Relaxed structures from a DFT study of C2H2 adsorbed on bare C54-TiSi2(001)

They can include metastable forms and reference structures, such as a clean host or a free molecule. Learned potentials proposed many of the starting structures, and made any amorphous part.

A slab (2 C, 2 H, 64 Si and 32 Ti atoms), relaxed in r2SCAN+rVV10 with the first 48 atoms held:
100
Lattice="12.5473 0 0 -1.763 12.492 0 0 0 27" pbc="T T F"
Si 4.962 0.254 5
Ti 2.242 0.781 5
Si 12.07 1.307 5
Si 9.447 1.816 5
Ti 6.727 2.342 5
Si 4.008 2.869 5
Si 1.384 3.377 5
Ti 11.212 3.904 5
Si 8.493 4.43 5
Si 5.869 4.939 5
Ti 3.15 5.465 5
Si 0.43 5.992 5
Si 10.354 6.5 5
Ti 7.635 7.027 5
Si 4.915 7.553 5
Si 2.292 8.062 5
Ti -0.428 8.588 5
Si 9.4 9.115 5
Si 6.776 9.623 5
Ti 4.057 10.15 5
Si 1.337 10.676 5
Si -1.286 11.184 5
Ti 8.542 11.711 5
Si 5.822 12.238 5
Ti 0 0 7.127
Si 9.828 0.527 7.127
Si 7.204 1.035 7.127
Ti 4.485 1.562 7.127
Si 1.765 2.088 7.127
Si 11.689 2.596 7.127
Ti 8.97 3.123 7.127
Si 6.25 3.65 7.127
Si 3.627 4.158 7.127
Ti 0.907 4.684 7.127
Si 10.735 5.211 7.127
Si 8.112 5.719 7.127
Ti 5.392 6.246 7.127
Si 2.673 6.773 7.127
Si 0.049 7.281 7.127
Ti 9.877 7.808 7.127
Si 7.157 8.334 7.127
Si 4.534 8.842 7.127
Ti 1.815 9.369 7.127
Si -0.905 9.896 7.127
Si 9.019 10.404 7.127
Ti 6.299 10.931 7.127
Si 3.58 11.457 7.127
Si 0.956 11.965 7.127
Ti 2.69 3.121 9.249
Si 4.461 5.197 9.246
Ti -0.879 6.246 9.239
Ti 8.103 9.353 9.23
Si 3.536 0.584 9.284
Si 0.898 1.067 9.257
Ti 10.763 1.571 9.338
Si 8.041 2.104 9.31
Si 5.424 2.585 9.274
Si -0.045 3.699 9.284
Si 9.874 4.204 9.261
Ti 7.178 4.698 9.261
Si 1.847 5.676 9.289
Si 8.943 6.798 9.287
Si 6.333 7.273 9.253
Ti 3.606 7.805 9.326
Si 0.901 8.29 9.256
Si 10.824 8.791 9.288
Si 5.379 9.906 9.272
Si 2.73 10.407 9.269
Ti 0.031 10.924 9.349
Si 9.873 11.429 9.256
Si 7.235 11.913 9.33
Ti 4.507 12.489 9.409
Ti 2.144 11.72 11.342
Si 11.24 0.021 11.369
Ti 8.5 0.752 11.431
Si 3.169 1.874 11.443
Ti 0.346 2.378 11.382
Si 10.158 3.068 11.372
Si 7.579 3.336 11.409
Ti 4.946 3.906 11.378
Si 2.21 4.324 11.42
Si -0.467 5.034 11.434
Ti 9.374 5.52 11.425
Si 6.689 6.051 11.368
Si 4.146 6.358 11.354
Ti 1.42 6.968 11.398
Si 11.245 7.458 11.444
Si 8.533 8.146 11.41
Ti 5.816 8.553 11.362
Si 3.101 9.303 11.414
Si 0.561 9.393 11.381
Ti 10.399 10.105 11.386
Si -0.526 12.453 11.38
Si 7.606 10.521 11.453
Si 5.823 1.446 11.582
Si 5.08 11.045 11.587
C 6.82 0.908 13.064
C 5.52 12.086 13.067
H 7.01 1.596 13.889
H 6.098 11.667 13.89

A slab (2 C, 2 H, 64 Si and 32 Ti atoms), relaxed in r2SCAN+rVV10 with the first 48 atoms held:
100
Lattice="12.5473 0 0 -1.763 12.492 0 0 0 27" pbc="T T F"
Si 4.962 0.254 5
Ti 2.242 0.781 5
Si 12.07 1.307 5
Si 9.447 1.816 5
Ti 6.727 2.342 5
Si 4.008 2.869 5
Si 1.384 3.377 5
Ti 11.212 3.904 5
Si 8.493 4.43 5
Si 5.869 4.939 5
Ti 3.15 5.465 5
Si 0.43 5.992 5
Si 10.354 6.5 5
Ti 7.635 7.027 5
Si 4.915 7.553 5
Si 2.292 8.062 5
Ti -0.428 8.588 5
Si 9.4 9.115 5
Si 6.776 9.623 5
Ti 4.057 10.15 5
Si 1.337 10.676 5
Si -1.286 11.184 5
Ti 8.542 11.711 5
Si 5.822 12.238 5
Ti 0 0 7.127
Si 9.828 0.527 7.127
Si 7.204 1.035 7.127
Ti 4.485 1.562 7.127
Si 1.765 2.088 7.127
Si 11.689 2.596 7.127
Ti 8.97 3.123 7.127
Si 6.25 3.65 7.127
Si 3.627 4.158 7.127
Ti 0.907 4.684 7.127
Si 10.735 5.211 7.127
Si 8.112 5.719 7.127
Ti 5.392 6.246 7.127
Si 2.673 6.773 7.127
Si 0.049 7.281 7.127
Ti 9.877 7.808 7.127
Si 7.157 8.334 7.127
Si 4.534 8.842 7.127
Ti 1.815 9.369 7.127
Si -0.905 9.896 7.127
Si 9.019 10.404 7.127
Ti 6.299 10.931 7.127
Si 3.58 11.457 7.127
Si 0.956 11.965 7.127
Ti 11.659 6.254 9.241
Si 0.906 8.29 9.249
Ti 8.088 9.384 9.245
Si 3.524 0.566 9.311
Si 0.901 1.066 9.252
Ti 10.748 1.573 9.347
Si 8.039 2.105 9.291
Ti 2.684 3.116 9.258
Si -0.038 3.7 9.283
Si 9.892 4.201 9.273
Ti 7.182 4.704 9.32
Si 4.472 5.179 9.255
Si 1.855 5.672 9.285
Si 8.93 6.825 9.285
Si 6.303 7.301 9.252
Ti 3.606 7.8 9.321
Si 10.82 8.802 9.288
Si 5.363 9.923 9.269
Si 2.728 10.412 9.266
Ti 0.025 10.927 9.338
Si 9.869 11.44 9.261
Si 7.243 11.93 9.282
Ti 4.527 12.475 9.263
Si 5.424 2.542 9.357
Si 6.741 6.207 11.343
Si 11.257 0.05 11.384
Ti 8.505 0.78 11.354
Ti 0.381 2.381 11.386
Si 10.305 3.101 11.42
Ti 5.013 3.92 11.443
Si 2.21 4.364 11.417
Si -0.44 5.046 11.444
Ti 9.426 5.572 11.406
Si 4.146 6.337 11.374
Ti 1.429 6.974 11.4
Si 11.284 7.463 11.449
Si 8.551 8.188 11.429
Ti 5.791 8.609 11.394
Si 3.042 9.238 11.377
Si 0.511 9.382 11.377
Ti 10.412 10.118 11.391
Si 4.945 11.099 11.384
Ti 2.125 11.674 11.408
Si -0.512 12.456 11.377
Si 5.703 0.95 11.532
Si 3.184 1.905 11.474
Si 7.842 3.462 11.524
Si 7.637 10.61 11.46
C 7.024 1.806 12.614
C 6.501 3.181 12.824
H 7.537 1.301 13.458
H 6.553 3.608 13.828

A slab (2 C, 2 H, 64 Si and 32 Ti atoms), relaxed in rev-vdW-DF2 with the first 48 atoms held:
100
Lattice="12.6175 0 0 -1.7729 12.5619 0 0 0 27.1512" pbc="T T F"
Si 4.99 0.255 5.028
Ti 2.255 0.785 5.028
Si 12.138 1.314 5.028
Si 9.5 1.826 5.028
Ti 6.765 2.355 5.028
Si 4.03 2.885 5.028
Si 1.392 3.396 5.028
Ti 11.275 3.926 5.028
Si 8.541 4.455 5.028
Si 5.902 4.967 5.028
Ti 3.168 5.496 5.028
Si 0.432 6.026 5.028
Si 10.412 6.536 5.028
Ti 7.678 7.066 5.028
Si 4.942 7.595 5.028
Si 2.305 8.107 5.028
Ti -0.43 8.636 5.028
Si 9.453 9.166 5.028
Si 6.814 9.677 5.028
Ti 4.08 10.207 5.028
Si 1.344 10.736 5.028
Si -1.293 11.247 5.028
Ti 8.59 11.777 5.028
Si 5.855 12.306 5.028
Ti 0 0 7.167
Si 9.883 0.53 7.167
Si 7.244 1.041 7.167
Ti 4.51 1.571 7.167
Si 1.775 2.1 7.167
Si 11.755 2.611 7.167
Ti 9.02 3.141 7.167
Si 6.285 3.67 7.167
Si 3.647 4.181 7.167
Ti 0.912 4.71 7.167
Si 10.795 5.24 7.167
Si 8.157 5.751 7.167
Ti 5.422 6.281 7.167
Si 2.688 6.811 7.167
Si 0.049 7.322 7.167
Ti 9.932 7.852 7.167
Si 7.197 8.381 7.167
Si 4.559 8.892 7.167
Ti 1.825 9.421 7.167
Si -0.91 9.951 7.167
Si 9.069 10.462 7.167
Ti 6.334 10.992 7.167
Si 3.6 11.521 7.167
Si 0.961 12.032 7.167
Si 3.57 0.568 9.326
Si 0.904 1.06 9.311
Si 5.447 2.593 9.316
Ti 2.708 3.136 9.33
Si -0.036 3.719 9.327
Si 9.924 4.217 9.317
Ti 7.215 4.722 9.311
Si 4.491 5.237 9.299
Si 1.843 5.731 9.325
Ti 11.728 6.285 9.294
Si 9 6.834 9.34
Si 6.362 7.309 9.306
Si 0.906 8.351 9.308
Si 10.875 8.849 9.338
Ti 8.146 9.408 9.284
Si 5.418 9.96 9.32
Si 2.749 10.458 9.317
Si 9.93 11.498 9.31
Ti 10.832 1.581 9.381
Si 8.1 2.112 9.355
Ti 3.628 7.847 9.37
Ti 0.029 10.987 9.389
Si 7.268 11.983 9.376
Ti 4.535 12.557 9.464
Si 11.293 0.044 11.435
Ti 0.365 2.392 11.425
Si 10.223 3.052 11.44
Ti 4.965 3.92 11.411
Si 2.185 4.452 11.446
Si 6.733 6.071 11.441
Si 4.163 6.406 11.435
Ti 5.858 8.603 11.416
Si 0.552 9.486 11.441
Ti 10.446 10.171 11.442
Ti 2.177 11.764 11.399
Si -0.519 12.507 11.45
Ti 8.547 0.755 11.484
Si 3.245 1.789 11.484
Si 7.62 3.356 11.468
Si -0.469 5.04 11.492
Ti 9.432 5.538 11.476
Ti 1.407 7.03 11.451
Si 11.288 7.515 11.506
Si 8.586 8.192 11.479
Si 3.125 9.317 11.472
Si 7.634 10.595 11.516
Si 5.873 1.454 11.658
Si 5.081 11.112 11.652
C 6.88 0.91 13.141
C 5.561 12.151 13.136
H 7.074 1.599 13.975
H 6.142 11.718 13.961

A slab (2 C, 2 H, 64 Si and 32 Ti atoms), relaxed in vdW-DF2 with the first 48 atoms held:
100
Lattice="12.8861 0 0 -1.8106 12.8293 0 0 0 27.729" pbc="T T F"
Si 5.096 0.261 5.135
Ti 2.303 0.802 5.135
Si 12.396 1.342 5.135
Si 9.702 1.865 5.135
Ti 6.909 2.405 5.135
Si 4.116 2.946 5.135
Si 1.421 3.468 5.135
Ti 11.515 4.009 5.135
Si 8.722 4.55 5.135
Si 6.028 5.072 5.135
Ti 3.235 5.613 5.135
Si 0.442 6.154 5.135
Si 10.634 6.676 5.135
Ti 7.841 7.217 5.135
Si 5.048 7.757 5.135
Si 2.354 8.28 5.135
Ti -0.44 8.82 5.135
Si 9.654 9.361 5.135
Si 6.959 9.883 5.135
Ti 4.166 10.424 5.135
Si 1.373 10.964 5.135
Si -1.321 11.486 5.135
Ti 8.773 12.027 5.135
Si 5.979 12.568 5.135
Ti 0 0 7.319
Si 10.093 0.541 7.319
Si 7.399 1.063 7.319
Ti 4.606 1.604 7.319
Si 1.813 2.144 7.319
Si 12.005 2.666 7.319
Ti 9.212 3.207 7.319
Si 6.419 3.749 7.319
Si 3.725 4.27 7.319
Ti 0.931 4.811 7.319
Si 11.025 5.352 7.319
Si 8.331 5.873 7.319
Ti 5.538 6.415 7.319
Si 2.745 6.956 7.319
Si 0.05 7.478 7.319
Ti 10.144 8.019 7.319
Si 7.35 8.559 7.319
Si 4.656 9.081 7.319
Ti 1.864 9.622 7.319
Si -0.929 10.163 7.319
Si 9.262 10.685 7.319
Ti 6.469 11.226 7.319
Si 3.677 11.766 7.319
Si 0.982 12.288 7.319
Si 5.568 2.628 9.447
Si 4.65 5.305 9.441
Si 3.618 0.616 9.52
Si 0.962 1.092 9.529
Ti 11.055 1.581 9.522
Si 8.274 2.196 9.518
Si 0 3.738 9.483
Si 10.184 4.266 9.521
Si 1.758 5.918 9.483
Si 9.162 6.942 9.537
Si 6.497 7.43 9.524
Si 0.915 8.596 9.482
Si 11.104 9.009 9.486
Ti 8.318 9.613 9.5
Si 5.543 10.173 9.469
Si 2.818 10.646 9.495
Si 10.143 11.777 9.464
Si 7.386 12.255 9.54
Ti 2.784 3.219 9.629
Ti 7.326 4.854 9.551
Ti 11.968 6.417 9.573
Ti 3.728 8.005 9.576
Ti 0.006 11.257 9.571
Ti 6.446 0.006 9.665
Si 3.244 5.705 11.491
Ti 10.657 10.413 11.522
Ti 8.737 0.798 11.638
Ti 0.237 2.428 11.62
Si 7.913 3.397 11.646
Ti 5.128 3.916 11.587
Ti 1.264 7.268 11.616
Ti 6.152 8.915 11.593
Si 0.652 9.776 11.65
Ti 2.26 11.974 11.552
Si 9.651 12.827 11.649
Si 10.438 3.054 11.689
Ti 9.688 5.595 11.658
Si 5.804 6.38 11.73
Si 8.765 8.121 11.678
Si 3.237 9.517 11.697
Si 7.818 11.025 11.668
Si -0.702 12.79 11.733
Si 3.698 1.66 11.838
Si 11.301 7.931 11.832
Si 5.148 11.338 11.917
Si 6.177 1.549 11.958
Si -0.716 5.796 12.266
Si 2.473 3.593 12.457
C 5.614 12.367 13.446
C 7.044 0.864 13.485
H 7.29 1.504 14.333
H 6.176 11.913 14.264

A slab (2 C, 2 H, 64 Si and 32 Ti atoms), relaxed in optB88-vdW with the first 48 atoms held:
100
Lattice="12.6778 0 0 -1.7814 12.6219 0 0 0 27.2808" pbc="T T F"
Si 5.014 0.257 5.052
Ti 2.265 0.789 5.052
Si 12.195 1.321 5.052
Si 9.545 1.835 5.052
Ti 6.797 2.366 5.052
Si 4.05 2.899 5.052
Si 1.398 3.412 5.052
Ti 11.329 3.945 5.052
Si 8.581 4.476 5.052
Si 5.93 4.99 5.052
Ti 3.183 5.522 5.052
Si 0.434 6.054 5.052
Si 10.462 6.568 5.052
Ti 7.714 7.1 5.052
Si 4.966 7.632 5.052
Si 2.316 8.146 5.052
Ti -0.433 8.677 5.052
Si 9.498 9.21 5.052
Si 6.847 9.723 5.052
Ti 4.099 10.256 5.052
Si 1.351 10.787 5.052
Si -1.299 11.3 5.052
Ti 8.631 11.833 5.052
Si 5.883 12.365 5.052
Ti 0 0 7.201
Si 9.93 0.532 7.201
Si 7.279 1.046 7.201
Ti 4.532 1.578 7.201
Si 1.783 2.11 7.201
Si 11.811 2.623 7.201
Ti 9.063 3.156 7.201
Si 6.315 3.688 7.201
Si 3.665 4.201 7.201
Ti 0.916 4.733 7.201
Si 10.847 5.265 7.201
Si 8.196 5.779 7.201
Ti 5.448 6.311 7.201
Si 2.701 6.843 7.201
Si 0.049 7.357 7.201
Ti 9.98 7.889 7.201
Si 7.231 8.421 7.201
Si 4.581 8.934 7.201
Ti 1.834 9.466 7.201
Si -0.914 9.999 7.201
Si 9.113 10.512 7.201
Ti 6.364 11.045 7.201
Si 3.617 11.576 7.201
Si 0.966 12.089 7.201
Ti 2.723 3.149 9.337
Si 4.516 5.259 9.338
Ti -0.89 6.309 9.325
Si 6.385 7.352 9.336
Ti 8.186 9.454 9.315
Si 5.438 10.017 9.347
Si 3.578 0.596 9.37
Si 0.904 1.075 9.353
Ti 10.883 1.583 9.429
Si 8.146 2.11 9.389
Si 5.473 2.606 9.35
Si -0.038 3.741 9.376
Si 9.97 4.234 9.357
Ti 7.253 4.747 9.37
Si 1.859 5.723 9.386
Si 9.048 6.88 9.383
Ti 3.639 7.889 9.43
Si 0.92 8.379 9.351
Si 10.93 8.878 9.379
Si 2.746 10.52 9.359
Ti 0.029 11.037 9.447
Si 9.983 11.55 9.351
Si 7.304 12.033 9.415
Ti 4.551 12.619 9.506
Ti 5.032 3.944 11.449
Ti 5.855 8.66 11.432
Ti 2.157 11.852 11.425
Si 11.356 0.014 11.49
Ti 8.593 0.75 11.524
Ti 0.35 2.407 11.47
Si 10.272 3.092 11.493
Si 7.681 3.306 11.497
Ti 9.463 5.568 11.5
Si 6.755 6.178 11.478
Si 4.204 6.41 11.479
Ti 1.449 7.039 11.481
Si 8.602 8.255 11.536
Si 3.12 9.429 11.533
Si 0.563 9.479 11.503
Ti 10.505 10.202 11.472
Si -0.544 12.59 11.504
Si 3.236 1.9 11.571
Si 2.26 4.319 11.561
Si -0.466 5.117 11.569
Si 11.364 7.505 11.578
Si 7.666 10.63 11.561
Si 5.877 1.445 11.71
Si 5.119 11.167 11.71
C 6.899 0.909 13.189
C 5.579 12.216 13.19
H 7.089 1.596 14.022
H 6.155 11.793 14.02

A slab (2 C, 2 H, 64 Si and 32 Ti atoms), relaxed in RPBE with the first 48 atoms held:
100
Lattice="12.7079 0 0 -1.7856 12.6519 0 0 0 27.3456" pbc="T T F"
Si 5.026 0.257 5.064
Ti 2.271 0.791 5.064
Si 12.225 1.324 5.064
Si 9.568 1.839 5.064
Ti 6.813 2.372 5.064
Si 4.059 2.906 5.064
Si 1.402 3.42 5.064
Ti 11.355 3.954 5.064
Si 8.602 4.487 5.064
Si 5.944 5.002 5.064
Ti 3.19 5.535 5.064
Si 0.435 6.069 5.064
Si 10.486 6.583 5.064
Ti 7.733 7.117 5.064
Si 4.978 7.65 5.064
Si 2.321 8.165 5.064
Ti -0.433 8.698 5.064
Si 9.52 9.232 5.064
Si 6.863 9.746 5.064
Ti 4.109 10.28 5.064
Si 1.354 10.813 5.064
Si -1.302 11.327 5.064
Ti 8.651 11.861 5.064
Si 5.896 12.395 5.064
Ti 0 0 7.218
Si 9.954 0.534 7.218
Si 7.296 1.048 7.218
Ti 4.542 1.582 7.218
Si 1.788 2.115 7.218
Si 11.839 2.629 7.218
Ti 9.085 3.163 7.218
Si 6.33 3.697 7.218
Si 3.673 4.211 7.218
Ti 0.919 4.744 7.218
Si 10.872 5.278 7.218
Si 8.216 5.792 7.218
Ti 5.461 6.326 7.218
Si 2.707 6.86 7.218
Si 0.05 7.374 7.218
Ti 10.003 7.908 7.218
Si 7.249 8.441 7.218
Si 4.592 8.955 7.218
Ti 1.838 9.489 7.218
Si -0.917 10.023 7.218
Si 9.134 10.537 7.218
Ti 6.38 11.071 7.218
Si 3.626 11.604 7.218
Si 0.968 12.118 7.218
Ti 8.204 9.475 9.347
Si 3.593 0.563 9.386
Si 0.914 1.068 9.378
Ti 10.912 1.591 9.449
Si 8.16 2.121 9.419
Si 5.49 2.607 9.382
Ti 2.727 3.159 9.411
Si -0.039 3.749 9.396
Si 9.998 4.25 9.38
Ti 7.265 4.754 9.382
Si 4.521 5.273 9.365
Si 1.858 5.782 9.386
Ti 11.811 6.331 9.356
Si 9.059 6.885 9.41
Si 6.41 7.366 9.371
Ti 3.655 7.903 9.44
Si 0.905 8.414 9.372
Si 10.958 8.912 9.409
Si 5.453 10.032 9.389
Si 2.774 10.534 9.381
Si 9.999 11.577 9.374
Si 7.329 12.067 9.444
Ti 0.028 11.067 9.453
Ti 4.571 12.647 9.538
Si 11.387 0.037 11.509
Si 3.309 1.764 11.546
Ti 0.374 2.412 11.504
Si 10.307 3.088 11.512
Si 7.693 3.357 11.534
Ti 5.01 3.944 11.484
Si 2.177 4.535 11.512
Si 6.779 6.138 11.515
Si 4.197 6.433 11.515
Ti 1.409 7.091 11.532
Ti 5.902 8.668 11.498
Si 3.153 9.398 11.541
Si 0.561 9.558 11.513
Ti 10.517 10.242 11.528
Ti 2.197 11.842 11.481
Si -0.516 12.604 11.528
Ti 8.614 0.755 11.575
Si -0.477 5.081 11.573
Ti 9.498 5.577 11.56
Si 11.364 7.565 11.582
Si 8.652 8.247 11.556
Si 7.691 10.675 11.587
Si 5.136 11.195 11.735
Si 5.935 1.474 11.754
C 5.584 12.229 13.247
C 6.924 0.907 13.256
H 7.119 1.586 14.096
H 6.154 11.792 14.077

The free adsorbate (2 C and 2 H atoms), relaxed in optB88-vdW:
4
pbc="F F F"
C -0.539 -0.207 -0.166
C 0.539 0.207 0.166
H -1.495 -0.575 -0.46
H 1.495 0.575 0.461

A slab (64 Si and 32 Ti atoms), relaxed in vdW-DF2 with the first 48 atoms held:
96
Lattice="12.8861 0 0 -1.8106 12.8293 0 0 0 27.729" pbc="T T F"
Si 5.096 0.261 5.135
Ti 2.303 0.802 5.135
Si 12.396 1.342 5.135
Si 9.702 1.865 5.135
Ti 6.909 2.405 5.135
Si 4.116 2.946 5.135
Si 1.421 3.468 5.135
Ti 11.515 4.009 5.135
Si 8.722 4.55 5.135
Si 6.028 5.072 5.135
Ti 3.235 5.613 5.135
Si 0.442 6.154 5.135
Si 10.634 6.676 5.135
Ti 7.841 7.217 5.135
Si 5.048 7.757 5.135
Si 2.354 8.28 5.135
Ti -0.44 8.82 5.135
Si 9.654 9.361 5.135
Si 6.959 9.883 5.135
Ti 4.166 10.424 5.135
Si 1.373 10.964 5.135
Si -1.321 11.486 5.135
Ti 8.773 12.027 5.135
Si 5.979 12.568 5.135
Ti 0 0 7.319
Si 10.093 0.541 7.319
Si 7.399 1.063 7.319
Ti 4.606 1.604 7.319
Si 1.813 2.144 7.319
Si 12.005 2.666 7.319
Ti 9.212 3.207 7.319
Si 6.419 3.749 7.319
Si 3.725 4.27 7.319
Ti 0.931 4.811 7.319
Si 11.025 5.352 7.319
Si 8.331 5.873 7.319
Ti 5.538 6.415 7.319
Si 2.745 6.956 7.319
Si 0.05 7.478 7.319
Ti 10.144 8.019 7.319
Si 7.35 8.559 7.319
Si 4.656 9.081 7.319
Ti 1.864 9.622 7.319
Si -0.929 10.163 7.319
Si 9.262 10.685 7.319
Ti 6.469 11.226 7.319
Si 3.677 11.766 7.319
Si 0.982 12.288 7.319
Si 3.619 0.608 9.529
Si 0.972 1.092 9.531
Ti 11.041 1.574 9.533
Si 8.299 2.213 9.496
Si 5.561 2.613 9.474
Si 0.004 3.739 9.498
Si 10.197 4.266 9.521
Si 4.638 5.313 9.456
Si 1.77 5.909 9.495
Si 9.152 6.949 9.544
Si 6.504 7.437 9.541
Si 0.903 8.602 9.476
Si 11.096 9.009 9.49
Ti 8.314 9.618 9.545
Si 5.55 10.158 9.478
Si 2.8 10.63 9.49
Si 10.142 11.781 9.47
Si 7.388 12.265 9.492
Ti 4.644 12.813 9.534
Ti 2.784 3.223 9.646
Ti 7.322 4.848 9.576
Ti 11.971 6.419 9.585
Ti 3.73 8.003 9.564
Ti 0.003 11.267 9.562
Si 3.212 5.673 11.511
Ti 10.649 10.412 11.524
Ti 8.768 0.828 11.566
Si 6.119 1.48 11.641
Ti 0.245 2.413 11.639
Ti 5.114 3.922 11.601
Ti 1.271 7.294 11.617
Ti 6.159 8.931 11.639
Si 0.628 9.818 11.635
Si 5.062 11.288 11.642
Ti 2.351 11.986 11.558
Si 11.506 0.019 11.681
Si 10.488 3.055 11.71
Si 8.016 3.399 11.681
Ti 9.722 5.603 11.661
Si 5.801 6.397 11.745
Si 8.764 8.084 11.706
Si 3.167 9.448 11.692
Si 7.835 11.144 11.663
Si -0.669 12.777 11.735
Si 11.292 7.931 11.849
Si 3.687 1.638 11.926
Si -0.692 5.82 12.296
Si 2.487 3.556 12.521
